Relaxed structures: RuAl(110) on S-ended Ti2SC(0001) (211 MAX structure)

The metal film is strained to fit the substrate, and the learned potential PET-MAD placed it. DFT then relaxed the substrate's upper half and the film's two nearest planes, with the rest of the film rigid.

The substrate's slab alone (22 C, 22 S and 44 Ti atoms), relaxed in r2SCAN+rVV10:
88
Lattice="7.9886 -2.7673 0 3.1954 11.0693 0 0 0 28.9895" pbc="T T F"
Ti 6.39 -1.845 5.5
Ti 1.597 0.923 5.5
Ti 4.793 0.923 5.5
Ti 7.988 0.923 5.5
Ti 3.195 3.69 5.5
Ti 6.39 3.69 5.5
Ti 9.586 3.69 5.5
Ti 4.793 6.457 5.5
Ti 7.988 6.457 5.5
Ti 3.195 9.225 5.5
Ti 6.39 9.225 5.5
C 0 0 6.503
C 3.195 0 6.503
C 6.391 0 6.503
C 1.598 2.768 6.503
C 4.793 2.768 6.503
C 7.989 2.768 6.503
C 3.195 5.535 6.503
C 6.391 5.535 6.503
C 9.586 5.535 6.503
C 4.793 8.302 6.503
C 7.989 8.302 6.503
Ti 4.793 -0.922 7.686
Ti 7.989 -0.922 7.686
Ti 3.196 1.845 7.686
Ti 6.391 1.845 7.686
Ti 1.598 4.612 7.686
Ti 4.793 4.612 7.686
Ti 7.989 4.612 7.686
Ti 3.196 7.38 7.686
Ti 6.391 7.38 7.686
Ti 9.586 7.38 7.686
Ti 4.793 10.147 7.686
S 6.391 -1.845 9.363
S 1.598 0.922 9.363
S 4.793 0.922 9.363
S 7.989 0.922 9.363
S 3.196 3.69 9.363
S 6.391 3.69 9.363
S 9.586 3.69 9.363
S 4.793 6.457 9.363
S 7.989 6.457 9.363
S 3.196 9.224 9.363
S 6.391 9.224 9.363
Ti 4.793 -0.923 11.053
Ti 7.989 -0.923 11.053
Ti 3.196 1.845 11.053
Ti 6.391 1.845 11.053
Ti 1.598 4.612 11.053
Ti 4.793 4.612 11.053
Ti 7.989 4.612 11.053
Ti 3.196 7.38 11.053
Ti 6.391 7.379 11.053
Ti 9.586 7.38 11.053
Ti 4.793 10.147 11.053
C 0 0 12.146
C 3.195 0 12.146
C 6.391 0 12.146
C 1.597 2.767 12.146
C 4.793 2.767 12.146
C 7.988 2.767 12.146
C 3.195 5.535 12.146
C 6.391 5.535 12.146
C 9.586 5.535 12.146
C 4.793 8.302 12.146
C 7.988 8.302 12.146
Ti 6.39 -1.845 13.4
Ti 1.597 0.922 13.4
Ti 4.792 0.922 13.4
Ti 7.988 0.922 13.4
Ti 3.195 3.69 13.4
Ti 6.39 3.69 13.4
Ti 9.585 3.69 13.4
Ti 4.792 6.457 13.4
Ti 7.988 6.457 13.4
Ti 3.195 9.224 13.4
Ti 6.39 9.224 13.4
S 4.793 -0.923 14.904
S 7.988 -0.922 14.904
S 3.195 1.845 14.904
S 6.391 1.845 14.904
S 1.597 4.612 14.904
S 4.793 4.612 14.904
S 7.988 4.612 14.904
S 3.195 7.379 14.904
S 6.391 7.38 14.904
S 9.586 7.38 14.904
S 4.793 10.147 14.904

The strained film alone (32 Al and 32 Ru atoms), relaxed in r2SCAN+rVV10:
64
Lattice="7.9886 -2.7673 0 3.1954 11.0693 0 0 0 28.9895" pbc="T T F"
Ru 4.617 -0.086 17.175
Al 7.014 0.606 17.167
Ru 0.623 1.297 17.175
Al 3.02 1.989 17.167
Ru 5.416 2.681 17.175
Al 7.813 3.373 17.167
Ru 1.422 4.065 17.175
Al 3.819 4.757 17.167
Ru 6.215 5.448 17.175
Al 8.612 6.14 17.167
Ru 2.221 6.832 17.175
Al 4.617 7.524 17.167
Ru 7.014 8.216 17.175
Al 9.411 8.908 17.167
Ru 3.02 9.599 17.175
Al 5.416 10.291 17.167
Ru 6.615 -0.778 19.292
Ru 2.62 0.605 19.292
Al 5.017 1.297 19.301
Ru 7.414 1.989 19.292
Al 1.023 2.681 19.301
Ru 3.419 3.373 19.292
Al 5.816 4.064 19.301
Ru 8.213 4.756 19.292
Al 1.822 5.448 19.301
Ru 4.218 6.14 19.292
Al 6.615 6.832 19.301
Ru 9.011 7.524 19.292
Al 2.62 8.216 19.301
Ru 5.017 8.907 19.292
Al 7.414 9.599 19.301
Al 3.419 10.983 19.301
Ru 4.618 -0.086 21.403
Al 7.014 0.606 21.403
Ru 0.623 1.297 21.403
Al 3.02 1.989 21.403
Ru 5.417 2.681 21.403
Al 7.813 3.373 21.403
Ru 1.422 4.065 21.403
Al 3.819 4.757 21.403
Ru 6.215 5.448 21.403
Al 8.612 6.14 21.403
Ru 2.221 6.832 21.403
Al 4.618 7.524 21.403
Ru 7.014 8.216 21.403
Al 9.411 8.908 21.403
Ru 3.02 9.599 21.403
Al 5.417 10.291 21.403
Ru 6.615 -0.778 23.508
Ru 2.62 0.605 23.508
Al 5.017 1.297 23.508
Ru 7.414 1.989 23.508
Al 1.023 2.681 23.508
Ru 3.419 3.373 23.508
Al 5.816 4.065 23.508
Ru 8.213 4.756 23.508
Al 1.822 5.448 23.508
Ru 4.218 6.14 23.508
Al 6.615 6.832 23.508
Ru 9.011 7.524 23.508
Al 2.62 8.216 23.508
Ru 5.017 8.908 23.508
Al 7.414 9.599 23.508
Al 3.419 10.983 23.508
